Relaxed surfaces of TiW3 (Immm)

Miller indices refer to the conventional cell with roughly a = 3.2 Å, b = 4.5 Å, c = 9.1 Å. A slab's termination, or an adsorbate's site, needn't be the most stable one. Unless it was free, the lattice is the bulk crystal's, which may come from another functional.

A (112) slab (4 Ti and 12 W atoms), relaxed in RPBE:
16
Lattice="5.3165 0 0 0.9472 5.4306 0 0 0 21.5651" pbc="T T F"
Ti 4.378 2.038 7.385
W 1.556 0.647 7.507
W 1.886 3.395 7.466
W 4.894 4.756 7.476
W 0.008 0.017 9.628
Ti 3.414 4.057 9.642
W 2.943 1.349 9.654
W 0.551 2.715 9.661
Ti 1.495 0.698 11.923
W 4.358 2.04 11.904
W 1.966 3.406 11.911
W 4.901 4.739 11.937
W 3.023 1.36 14.099
W 3.353 4.108 14.058
W 0.962 5.43 14.089
Ti 0.531 2.717 14.18

A (112) slab with H added as an adsorbate (1 H, 8 Ti and 24 W atoms), relaxed in RPBE with the first 16 atoms held:
33
Lattice="-4.3692 5.4306 0 -6.2637 -5.4306 0 0 0 21.5651" pbc="T T F"
Ti -7.202 -3.392 6.135
Ti -6.255 2.038 6.135
W -4.378 -2.035 6.216
W -6.686 -0.674 6.226
W -1.37 -0.674 6.226
W -3.431 3.395 6.216
W -9.077 0.647 6.257
W -3.76 0.647 6.257
W -6.256 -5.414 8.378
W -5.713 -2.715 8.411
Ti -8.166 -1.373 8.392
Ti -2.849 -1.373 8.392
W -5.309 0.017 8.378
W -7.69 1.349 8.404
W -2.374 1.349 8.404
W -4.765 2.715 8.411
W -7.225 -3.386 10.669
W -4.297 -2.021 10.663
W -6.678 -0.689 10.69
W -1.357 -0.689 10.696
Ti -9.137 0.698 10.674
Ti -3.832 0.701 10.661
W -6.276 2.045 10.651
W -3.35 3.4 10.667
W -8.234 -1.3 12.811
W -2.899 -1.325 12.812
W -10.594 -0.011 12.846
W -5.279 0.015 12.828
W -7.602 1.378 12.844
W -2.295 1.383 12.885
Ti -4.776 2.709 12.933
Ti -5.717 -2.693 12.951
H -6.96 -4.092 14.009

A (112) slab with H added as an adsorbate (1 H, 8 Ti and 24 W atoms), relaxed in RPBE with the first 16 atoms held:
33
Lattice="-4.3692 5.4306 0 -6.2637 -5.4306 0 0 0 21.5651" pbc="T T F"
Ti -7.202 -3.392 6.135
Ti -6.255 2.038 6.135
W -4.378 -2.035 6.216
W -6.686 -0.674 6.226
W -1.37 -0.674 6.226
W -3.431 3.395 6.216
W -9.077 0.647 6.257
W -3.76 0.647 6.257
W -6.256 -5.414 8.378
W -5.713 -2.715 8.411
Ti -8.166 -1.373 8.392
Ti -2.849 -1.373 8.392
W -5.309 0.017 8.378
W -7.69 1.349 8.404
W -2.374 1.349 8.404
W -4.765 2.715 8.411
W -7.222 -3.384 10.651
W -4.296 -2.026 10.664
W -6.683 -0.688 10.686
W -1.361 -0.697 10.694
Ti -9.143 0.698 10.672
Ti -3.825 0.704 10.68
W -6.276 2.038 10.658
W -3.348 3.407 10.664
W -8.217 -1.322 12.815
W -2.906 -1.345 12.814
W -10.606 -0.004 12.84
Ti -5.745 -2.729 12.934
W -5.315 0.012 12.857
W -7.615 1.364 12.856
W -2.291 1.389 12.863
Ti -4.803 2.744 12.928
H -3.578 0.125 13.9

A (112) slab with H added as an adsorbate (1 H, 8 Ti and 24 W atoms), relaxed in RPBE with the first 16 atoms held:
33
Lattice="-4.3692 5.4306 0 -6.2637 -5.4306 0 0 0 21.5651" pbc="T T F"
Ti -7.202 -3.392 6.135
Ti -6.255 2.038 6.135
W -4.378 -2.035 6.216
W -6.686 -0.674 6.226
W -1.37 -0.674 6.226
W -3.431 3.395 6.216
W -9.077 0.647 6.257
W -3.76 0.647 6.257
W -6.256 -5.414 8.378
W -5.713 -2.715 8.411
Ti -8.166 -1.373 8.392
Ti -2.849 -1.373 8.392
W -5.309 0.017 8.378
W -7.69 1.349 8.404
W -2.374 1.349 8.404
W -4.765 2.715 8.411
W -7.225 -3.388 10.656
W -4.297 -2.022 10.664
W -6.678 -0.687 10.689
W -1.365 -0.697 10.687
Ti -9.141 0.694 10.676
Ti -3.821 0.698 10.671
W -6.275 2.034 10.651
W -3.355 3.402 10.664
W -8.215 -1.369 12.804
W -2.897 -1.311 12.808
W -5.304 0.004 12.849
W -2.303 1.361 12.849
Ti -5.748 -2.687 12.926
W -10.613 -0.007 12.865
W -7.627 1.354 12.864
Ti -4.802 2.702 12.937
H -4.968 -4.251 13.857

A (112) slab with Cl added as an adsorbate (1 Cl, 8 Ti and 24 W atoms), relaxed in RPBE with the first 16 atoms held:
33
Lattice="-4.3692 5.4306 0 -6.2637 -5.4306 0 0 0 21.5651" pbc="T T F"
Ti -7.202 -3.392 6.135
Ti -6.255 2.038 6.135
W -4.378 -2.035 6.216
W -6.686 -0.674 6.226
W -1.37 -0.674 6.226
W -3.431 3.395 6.216
W -9.077 0.647 6.257
W -3.76 0.647 6.257
W -6.256 -5.414 8.378
W -5.713 -2.715 8.411
Ti -8.166 -1.373 8.392
Ti -2.849 -1.373 8.392
W -5.309 0.017 8.378
W -7.69 1.349 8.404
W -2.374 1.349 8.404
W -4.765 2.715 8.411
W -7.225 -3.389 10.646
W -4.297 -2.023 10.687
W -6.682 -0.693 10.687
W -1.364 -0.684 10.676
Ti -9.14 0.699 10.68
Ti -3.825 0.695 10.67
W -6.282 2.04 10.664
W -3.354 3.405 10.653
W -8.241 -1.326 12.804
W -2.895 -1.273 12.836
W -10.629 -0.002 12.823
W -5.332 0.048 12.83
W -2.309 1.349 12.847
W -7.615 1.302 12.887
Ti -4.785 2.718 12.915
Ti -5.798 -2.722 12.971
Cl -4.012 -2.59 14.784

A (112) slab with Cl added as an adsorbate (1 Cl, 8 Ti and 24 W atoms), relaxed in RPBE with the first 16 atoms held:
33
Lattice="-4.3692 5.4306 0 -6.2637 -5.4306 0 0 0 21.5651" pbc="T T F"
Ti -7.202 -3.392 6.135
Ti -6.255 2.038 6.135
W -4.378 -2.035 6.216
W -6.686 -0.674 6.226
W -1.37 -0.674 6.226
W -3.431 3.395 6.216
W -9.077 0.647 6.257
W -3.76 0.647 6.257
W -6.256 -5.414 8.378
W -5.713 -2.715 8.411
Ti -8.166 -1.373 8.392
Ti -2.849 -1.373 8.392
W -5.309 0.017 8.378
W -7.69 1.349 8.404
W -2.374 1.349 8.404
W -4.765 2.715 8.411
W -7.216 -3.395 10.64
W -4.3 -2.02 10.663
W -6.686 -0.701 10.674
W -1.36 -0.685 10.692
Ti -9.134 0.7 10.662
Ti -3.825 0.695 10.699
W -6.276 2.04 10.661
W -3.349 3.399 10.668
W -2.87 -1.386 12.806
W -8.201 -1.311 12.789
W -10.611 0.007 12.834
W -7.633 1.371 12.833
Ti -5.741 -2.711 12.926
W -5.327 -0.031 12.877
W -2.258 1.361 12.885
Ti -4.791 2.751 12.974
Cl -4.037 1.197 14.788

A (112) slab with Cl added as an adsorbate (1 Cl, 8 Ti and 24 W atoms), relaxed in RPBE with the first 16 atoms held:
33
Lattice="-4.3692 5.4306 0 -6.2637 -5.4306 0 0 0 21.5651" pbc="T T F"
Ti -7.202 -3.392 6.135
Ti -6.255 2.038 6.135
W -4.378 -2.035 6.216
W -6.686 -0.674 6.226
W -1.37 -0.674 6.226
W -3.431 3.395 6.216
W -9.077 0.647 6.257
W -3.76 0.647 6.257
W -6.256 -5.414 8.378
W -5.713 -2.715 8.411
Ti -8.166 -1.373 8.392
Ti -2.849 -1.373 8.392
W -5.309 0.017 8.378
W -7.69 1.349 8.404
W -2.374 1.349 8.404
W -4.765 2.715 8.411
W -7.224 -3.389 10.656
W -4.301 -2.029 10.656
W -6.678 -0.701 10.672
W -1.369 -0.69 10.698
Ti -9.146 0.689 10.685
Ti -3.826 0.697 10.671
W -6.28 2.035 10.652
W -3.354 3.404 10.69
W -8.171 -1.346 12.837
W -2.929 -1.338 12.811
W -5.313 -0.019 12.831
W -2.296 1.307 12.844
W -7.611 1.358 12.833
Ti -5.76 -2.732 12.922
W -0.038 0.027 12.876
Ti -4.866 2.672 12.969
Cl -3.625 3.952 14.785

A (010) slab (4 Ti and 12 W atoms), relaxed in RPBE:
16
Lattice="3.1872 0 0 0 9.0923 0 0 0 21.4867" pbc="T T F"
Ti 0 0 7.338
W 0 4.546 7.439
W 1.594 2.373 7.471
W 1.594 6.719 7.471
W 1.594 0 9.566
W 0 2.242 9.604
W 0 6.851 9.604
Ti 1.594 4.546 9.658
Ti 0 0 11.829
W 1.594 2.304 11.883
W 0 4.546 11.92
W 1.594 6.788 11.883
W 1.594 0 14.048
W 0 2.173 14.016
W 0 6.919 14.016
Ti 1.594 4.546 14.148

A (010) slab with H added as an adsorbate (1 H, 8 Ti and 24 W atoms), relaxed in RPBE with the first 16 atoms held:
33
Lattice="6.3744 0 0 0 9.0923 0 0 0 21.4867" pbc="T T F"
Ti 0 0 6.088
Ti 3.187 0 6.088
W 1.594 2.373 6.221
W 4.781 2.373 6.221
W 0 4.546 6.189
W 3.187 4.546 6.189
W 1.594 6.719 6.221
W 4.781 6.719 6.221
W 1.594 0 8.316
W 4.781 0 8.316
W 0 2.242 8.354
W 3.187 2.242 8.354
Ti 1.594 4.546 8.408
Ti 4.781 4.546 8.408
W 0 6.851 8.354
W 3.187 6.851 8.354
Ti 3.187 0.002 10.581
W 1.594 2.307 10.635
W 4.781 2.307 10.635
W 1.596 6.789 10.637
W 4.778 6.789 10.637
Ti 0 9.09 10.571
W 0 4.55 10.674
W 3.187 4.55 10.669
W 1.588 0.009 12.798
W 4.787 0.009 12.798
W 0 2.185 12.78
W 3.187 2.167 12.754
W 0 6.945 12.758
W 3.187 6.909 12.766
Ti 1.588 4.559 12.918
Ti 4.786 4.559 12.918
H 0 3.706 13.913

A (010) slab with H added as an adsorbate (1 H, 8 Ti and 24 W atoms), relaxed in RPBE with the first 16 atoms held:
33
Lattice="6.3744 0 0 0 9.0923 0 0 0 21.4867" pbc="T T F"
Ti 0 0 6.088
Ti 3.187 0 6.088
W 1.594 2.373 6.221
W 4.781 2.373 6.221
W 0 4.546 6.189
W 3.187 4.546 6.189
W 1.594 6.719 6.221
W 4.781 6.719 6.221
W 1.594 0 8.316
W 4.781 0 8.316
W 0 2.242 8.354
W 3.187 2.242 8.354
Ti 1.594 4.546 8.408
Ti 4.781 4.546 8.408
W 0 6.851 8.354
W 3.187 6.851 8.354
Ti 0 0.002 10.581
Ti 3.188 0.002 10.581
W 1.594 2.301 10.637
W 4.781 2.301 10.631
W 1.594 6.794 10.633
W 4.781 6.788 10.633
W 0 4.545 10.668
W 3.187 4.545 10.668
W 3.2 2.175 12.792
W 6.362 2.175 12.792
W 3.192 6.911 12.774
W 6.37 6.911 12.774
W 1.594 9.062 12.784
W 4.781 9.085 12.802
Ti 1.594 4.579 12.877
Ti 4.781 4.568 12.898
H 1.594 2.799 13.793

A (010) slab with Cl added as an adsorbate (1 Cl, 8 Ti and 24 W atoms), relaxed in RPBE with the first 16 atoms held:
33
Lattice="6.3744 0 0 0 9.0923 0 0 0 21.4867" pbc="T T F"
Ti 0 0 6.088
Ti 3.187 0 6.088
W 1.594 2.373 6.221
W 4.781 2.373 6.221
W 0 4.546 6.189
W 3.187 4.546 6.189
W 1.594 6.719 6.221
W 4.781 6.719 6.221
W 1.594 0 8.316
W 4.781 0 8.316
W 0 2.242 8.354
W 3.187 2.242 8.354
Ti 1.594 4.546 8.408
Ti 4.781 4.546 8.408
W 0 6.851 8.354
W 3.187 6.851 8.354
Ti 0 0.003 10.568
Ti 3.187 0.001 10.568
W 1.597 2.308 10.641
W 4.777 2.308 10.641
W 1.593 6.787 10.632
W 4.781 6.787 10.632
W 3.187 4.548 10.699
W 0 4.55 10.658
W 0 2.165 12.736
W 3.187 6.963 12.748
W 1.6 0.009 12.788
W 4.774 0.009 12.788
W 3.187 2.137 12.814
W 0 6.903 12.762
Ti 1.533 4.566 12.934
Ti 4.842 4.566 12.934
Cl 3.187 3.859 14.724

A (010) slab with Cl added as an adsorbate (1 Cl, 8 Ti and 24 W atoms), relaxed in RPBE with the first 16 atoms held:
33
Lattice="6.3744 0 0 0 9.0923 0 0 0 21.4867" pbc="T T F"
Ti 0 0 6.088
Ti 3.187 0 6.088
W 1.594 2.373 6.221
W 4.781 2.373 6.221
W 0 4.546 6.189
W 3.187 4.546 6.189
W 1.594 6.719 6.221
W 4.781 6.719 6.221
W 1.594 0 8.316
W 4.781 0 8.316
W 0 2.242 8.354
W 3.187 2.242 8.354
Ti 1.594 4.546 8.408
Ti 4.781 4.546 8.408
W 0 6.851 8.354
W 3.187 6.851 8.354
Ti 0 0 10.576
Ti 3.187 0 10.574
W 1.589 2.304 10.641
W 4.785 2.304 10.641
W 3.187 4.546 10.635
W 1.589 6.789 10.641
W 4.785 6.789 10.641
W 0 4.546 10.688
W 1.572 0 12.785
W 4.802 0 12.785
W 0 2.147 12.802
W 3.187 2.183 12.757
W 0 6.945 12.802
W 3.187 6.909 12.757
Ti 1.69 4.546 12.897
Ti 4.685 4.546 12.897
Cl 0 4.546 14.7

A (112) slab with O added as an adsorbate (1 O, 8 Ti and 24 W atoms), relaxed in RPBE with the first 16 atoms held:
33
Lattice="-4.3692 5.4306 0 -6.2637 -5.4306 0 0 0 21.5651" pbc="T T F"
Ti -7.202 -3.392 6.135
Ti -6.255 2.038 6.135
W -4.378 -2.035 6.216
W -6.686 -0.674 6.226
W -1.37 -0.674 6.226
W -3.431 3.395 6.216
W -9.077 0.647 6.257
W -3.76 0.647 6.257
W -6.256 -5.414 8.378
W -5.713 -2.715 8.411
Ti -8.166 -1.373 8.392
Ti -2.849 -1.373 8.392
W -5.309 0.017 8.378
W -7.69 1.349 8.404
W -2.374 1.349 8.404
W -4.765 2.715 8.411
W -7.223 -3.386 10.656
W -4.287 -2.024 10.673
W -6.68 -0.697 10.685
W -1.359 -0.683 10.678
Ti -9.141 0.697 10.68
Ti -3.816 0.69 10.674
W -6.274 2.039 10.655
W -3.348 3.404 10.655
W -8.221 -1.325 12.808
W -5.326 0.048 12.818
W -4.377 5.422 12.819
W -2.92 -1.326 12.867
W -7.605 1.295 12.881
W -2.301 1.346 12.858
Ti -4.792 2.716 12.901
Ti -5.692 -2.715 13.003
O -4.015 -2.604 14.068

A (112) slab with O added as an adsorbate (1 O, 8 Ti and 24 W atoms), relaxed in RPBE with the first 16 atoms held:
33
Lattice="-4.3692 5.4306 0 -6.2637 -5.4306 0 0 0 21.5651" pbc="T T F"
Ti -7.202 -3.392 6.135
Ti -6.255 2.038 6.135
W -4.378 -2.035 6.216
W -6.686 -0.674 6.226
W -1.37 -0.674 6.226
W -3.431 3.395 6.216
W -9.077 0.647 6.257
W -3.76 0.647 6.257
W -6.256 -5.414 8.378
W -5.713 -2.715 8.411
Ti -8.166 -1.373 8.392
Ti -2.849 -1.373 8.392
W -5.309 0.017 8.378
W -7.69 1.349 8.404
W -2.374 1.349 8.404
W -4.765 2.715 8.411
W -7.218 -3.389 10.635
W -4.307 -2.021 10.666
W -6.69 -0.698 10.675
W -1.361 -0.68 10.706
Ti -9.139 0.702 10.669
Ti -3.826 0.696 10.664
W -6.276 2.045 10.656
W -3.354 3.404 10.672
W -2.89 -1.39 12.807
W -8.208 -1.318 12.788
W -7.611 1.385 12.828
W -6.254 -5.411 12.853
Ti -5.766 -2.731 12.935
W -5.304 0.015 12.876
W -2.333 1.383 12.887
Ti -4.816 2.762 13.032
O -4.032 1.21 14.029

A (010) slab with O added as an adsorbate (1 O, 8 Ti and 24 W atoms), relaxed in RPBE with the first 16 atoms held:
33
Lattice="6.3744 0 0 0 9.0923 0 0 0 21.4867" pbc="T T F"
Ti 0 0 6.088
Ti 3.187 0 6.088
W 1.594 2.373 6.221
W 4.781 2.373 6.221
W 0 4.546 6.189
W 3.187 4.546 6.189
W 1.594 6.719 6.221
W 4.781 6.719 6.221
W 1.594 0 8.316
W 4.781 0 8.316
W 0 2.242 8.354
W 3.187 2.242 8.354
Ti 1.594 4.546 8.408
Ti 4.781 4.546 8.408
W 0 6.851 8.354
W 3.187 6.851 8.354
Ti 0 0.001 10.566
W 1.595 2.306 10.641
W 4.779 2.306 10.641
W 1.599 6.782 10.641
W 4.775 6.782 10.641
Ti 3.187 9.087 10.572
W 0 4.549 10.659
W 3.187 4.548 10.66
W 3.187 2.159 12.723
W 0 6.981 12.749
W 0 2.139 12.809
W 3.187 6.916 12.783
W 1.584 9.078 12.794
W 4.791 9.078 12.794
Ti 1.549 4.518 12.957
Ti 4.825 4.52 12.957
O 0 3.846 13.985

A (010) slab with O added as an adsorbate (1 O, 8 Ti and 24 W atoms), relaxed in RPBE with the first 16 atoms held:
33
Lattice="6.3744 0 0 0 9.0923 0 0 0 21.4867" pbc="T T F"
Ti 0 0 6.088
Ti 3.187 0 6.088
W 1.594 2.373 6.221
W 4.781 2.373 6.221
W 0 4.546 6.189
W 3.187 4.546 6.189
W 1.594 6.719 6.221
W 4.781 6.719 6.221
W 1.594 0 8.316
W 4.781 0 8.316
W 0 2.242 8.354
W 3.187 2.242 8.354
Ti 1.594 4.546 8.408
Ti 4.781 4.546 8.408
W 0 6.851 8.354
W 3.187 6.851 8.354
Ti 0 0 10.577
Ti 3.187 0 10.587
W 1.595 2.307 10.646
W 4.78 2.307 10.646
W 0 4.546 10.64
W 3.187 4.546 10.636
W 1.595 6.785 10.646
W 4.78 6.785 10.646
W 1.562 0 12.793
W 4.813 0 12.793
W 0 2.161 12.803
W 3.187 2.176 12.766
W 0 6.931 12.803
W 3.187 6.917 12.766
Ti 1.587 4.546 12.911
Ti 4.787 4.546 12.911
O 0 4.546 13.998
